Relaxed structures: P42/mnm ZnF2(101) on Pnma LaBO3(011)

2 cells of ZnF2(101) on 1 of LaBO3(011), with [10-1] along [100]; the film is strained by +3.5% and +3.1% in the plane and −3.3% along its normal. The learned potential PET-MAD placed the film on the substrate, for up to three pairs of terminations. DFT then relaxed up to 6 Å on each side of the interface, with the rest of the substrate held and the rest of the film rigid, and the same atoms of each slab alone.

The interface (20 B, 56 F, 20 La, 60 O and 28 Zn atoms), relaxed in r2SCAN+rVV10:
184
Lattice="5.8061 0 0 0 9.6911 0 0 0 51.84" pbc="T T F"
O 0.727 4.837 6.752
O 2.171 9.682 6.752
La 1.467 2.445 6.926
La 1.441 7.288 6.926
O 5.331 1.282 7.49
O 3.381 3.667 7.522
O 3.382 6.127 7.489
O 5.33 8.512 7.521
B 5.327 0.061 8.109
B 0.54 4.844 8.097
B 3.384 4.907 8.111
B 2.359 9.689 8.096
O 2.374 1.191 8.799
O 0.569 3.669 8.834
O 0.53 6.037 8.8
O 2.335 8.514 8.833
O 5.257 0.079 9.507
O 3.453 4.925 9.508
La 4.335 2.51 9.598
La 4.377 7.358 9.597
La 1.395 0.188 11.031
La 1.51 5.034 11.033
O 2.369 2.578 11.17
O 0.535 7.423 11.17
O 5.233 3.931 11.724
O 3.476 8.776 11.724
O 5.295 1.551 11.805
O 3.414 6.396 11.805
B 5.318 2.768 12.445
B 3.391 7.614 12.445
B 2.415 2.611 12.543
B 0.488 7.457 12.543
O 2.392 3.829 13.184
O 0.511 8.674 13.184
O 2.33 1.448 13.264
O 0.573 6.294 13.264
O 5.295 2.801 13.821
O 3.414 7.647 13.821
La 4.394 0.348 13.946
La 4.315 5.194 13.946
La 1.412 2.878 15.383
La 1.491 7.724 15.383
O 0.511 0.425 15.508
O 2.392 5.271 15.508
O 3.476 1.778 16.065
O 5.295 4.243 16.145
O 5.233 6.623 16.065
O 3.414 9.089 16.145
B 3.391 0.615 16.786
B 5.318 5.461 16.786
B 0.488 0.458 16.884
B 2.415 5.304 16.884
O 0.511 1.676 17.525
O 2.392 6.521 17.525
O 2.33 4.141 17.605
O 0.573 8.987 17.605
O 3.414 0.648 18.162
O 5.295 5.494 18.162
La 4.394 3.041 18.287
La 4.315 7.886 18.287
La 1.491 0.725 19.724
La 1.412 5.571 19.724
O 0.511 3.118 19.849
O 2.392 7.963 19.849
O 3.476 4.471 20.406
O 5.233 9.316 20.406
O 3.414 2.091 20.487
O 5.295 6.936 20.487
B 3.391 3.308 21.127
B 5.318 8.153 21.127
B 0.488 3.151 21.225
B 2.415 7.996 21.225
O 0.573 1.988 21.946
O 0.511 4.368 21.866
O 2.33 6.834 21.946
O 2.392 9.214 21.866
O 3.445 3.337 22.5
O 5.271 8.197 22.503
La 4.294 0.885 22.635
La 4.41 5.73 22.611
La 1.45 3.381 24.073
La 1.447 8.219 24.078
O 2.392 1.052 24.176
O 0.524 5.858 24.158
O 3.403 4.686 24.824
O 3.491 7.029 24.753
O 5.255 2.167 24.888
O 5.335 9.531 24.955
B 3.491 5.877 25.5
B 2.392 0.972 25.578
B 5.277 1.021 25.645
B 0.552 5.815 25.559
O 0.54 4.568 26.112
O 2.413 9.403 26.088
O 0.639 7.015 26.212
O 2.333 2.16 26.27
La 4.313 3.454 26.704
La 4.386 8.211 26.713
O 3.76 5.906 26.856
O 5.053 1.067 27.028
F 5.708 3.805 28.746
F 2.967 4.261 28.68
F 0.066 8.658 28.652
F 3.141 9.091 28.702
Zn 4.726 0.649 29.015
Zn 1.636 2.989 29.225
Zn 1.687 7.853 29.236
Zn 4.537 5.347 29.303
F 0.643 1.418 29.839
F 3.49 2.022 29.826
F 0.529 6.253 29.83
F 3.392 6.827 29.87
F 1.823 3.842 31.049
F 4.743 9.384 30.958
F 4.717 4.511 31.103
F 1.824 8.683 31.053
Zn 0.616 0.523 31.687
Zn 3.544 2.928 31.681
Zn 0.665 5.409 31.697
Zn 3.578 7.869 31.661
F 2.341 1.442 32.396
F 5.248 2.043 32.401
F 2.359 6.322 32.407
F 5.258 6.926 32.382
F 3.653 3.899 33.466
F 0.741 4.456 33.463
F 3.653 8.745 33.466
F 0.741 9.302 33.463
Zn 2.433 0.543 34.199
Zn 5.338 2.965 34.199
Zn 2.433 5.389 34.199
Zn 5.338 7.811 34.199
F 4.121 1.479 34.937
F 1.215 2.032 34.934
F 4.121 6.325 34.937
F 1.215 6.878 34.934
F 5.448 3.899 35.983
F 2.535 4.456 35.98
F 5.448 8.745 35.983
F 2.535 9.302 35.98
Zn 4.227 0.543 36.715
Zn 1.326 2.965 36.716
Zn 4.227 5.389 36.715
Zn 1.326 7.811 36.716
F 0.11 1.479 37.454
F 3.01 2.032 37.45
F 0.11 6.325 37.454
F 3.01 6.878 37.45
F 1.436 3.899 38.499
F 4.33 4.456 38.496
F 1.436 8.745 38.499
F 4.33 9.302 38.496
Zn 0.216 0.543 39.231
Zn 3.12 2.965 39.232
Zn 0.216 5.389 39.231
Zn 3.12 7.811 39.232
F 1.904 1.479 39.97
F 4.804 2.032 39.967
F 1.904 6.325 39.97
F 4.804 6.878 39.967
F 3.218 3.899 41.019
F 0.313 4.452 41.016
F 3.218 8.745 41.019
F 0.313 9.298 41.016
Zn 1.992 0.499 41.757
Zn 4.895 3.006 41.76
Zn 1.992 5.345 41.757
Zn 4.895 7.851 41.76
F 3.665 1.491 42.382
F 0.766 2.018 42.383
F 3.665 6.336 42.382
F 0.766 6.864 42.383
F 5.038 3.959 43.58
F 2.134 4.393 43.577
F 5.038 8.805 43.58
F 2.134 9.239 43.577
Zn 3.917 0.703 44.19
Zn 1.018 2.8 44.194
Zn 3.917 5.549 44.19
Zn 1.018 7.645 44.194
F 5.473 1.601 44.924
F 2.572 1.904 44.93
F 5.473 6.446 44.924
F 2.572 6.75 44.93

The strained slab of P42/mnm ZnF2(101) alone (56 F and 28 Zn atoms), relaxed in r2SCAN+rVV10:
84
Lattice="5.8061 0 0 0 9.6911 0 0 0 30.24" pbc="T T F"
F 0.083 4.06 6.901
F 2.986 4.316 6.9
F 0.083 8.906 6.901
F 2.985 9.162 6.9
Zn 4.528 0.37 7.654
Zn 1.626 3.16 7.655
Zn 4.529 5.216 7.655
Zn 1.626 8.006 7.655
F 0.591 1.558 8.265
F 3.493 1.972 8.265
F 0.59 6.403 8.265
F 3.493 6.817 8.265
F 4.846 4.434 9.449
F 4.846 9.281 9.448
F 1.944 3.939 9.451
F 1.944 8.784 9.451
Zn 0.708 0.6 10.079
Zn 3.611 2.929 10.08
Zn 0.707 5.446 10.08
Zn 3.612 7.775 10.08
F 2.387 1.493 10.823
F 5.288 2.032 10.821
F 2.386 6.341 10.823
F 5.288 6.878 10.821
F 3.699 3.909 11.869
F 0.787 4.465 11.867
F 3.699 8.754 11.869
F 0.787 9.311 11.867
Zn 2.479 0.553 12.602
Zn 5.383 2.974 12.603
Zn 2.479 5.398 12.602
Zn 5.383 7.82 12.603
F 4.167 1.489 13.341
F 1.261 2.042 13.337
F 4.167 6.334 13.341
F 1.261 6.887 13.337
F 5.494 3.909 14.386
F 2.581 4.465 14.383
F 5.494 8.754 14.386
F 2.581 9.311 14.383
Zn 4.273 0.553 15.119
Zn 1.372 2.974 15.119
Zn 4.273 5.398 15.119
Zn 1.372 7.82 15.119
F 0.155 1.489 15.857
F 3.055 2.042 15.854
F 0.155 6.334 15.857
F 3.055 6.887 15.854
F 1.482 3.909 16.902
F 4.376 4.465 16.899
F 1.482 8.754 16.902
F 4.376 9.311 16.899
Zn 0.261 0.553 17.635
Zn 3.166 2.974 17.636
Zn 0.261 5.398 17.635
Zn 3.166 7.82 17.636
F 1.95 1.489 18.374
F 4.85 2.042 18.37
F 1.95 6.334 18.374
F 4.85 6.887 18.37
F 3.264 3.908 19.422
F 0.359 4.462 19.42
F 3.264 8.754 19.422
F 0.359 9.307 19.42
Zn 2.038 0.508 20.16
Zn 4.941 3.015 20.164
Zn 2.038 5.354 20.16
Zn 4.941 7.861 20.164
F 3.711 1.5 20.785
F 0.812 2.027 20.786
F 3.711 6.346 20.785
F 0.812 6.873 20.786
F 5.084 3.969 21.983
F 2.179 4.402 21.98
F 5.084 8.814 21.983
F 2.179 9.248 21.98
Zn 3.963 0.713 22.593
Zn 1.064 2.809 22.597
Zn 3.963 5.558 22.593
Zn 1.064 7.654 22.597
F 5.519 1.61 23.327
F 2.617 1.913 23.334
F 5.519 6.456 23.327
F 2.617 6.759 23.334
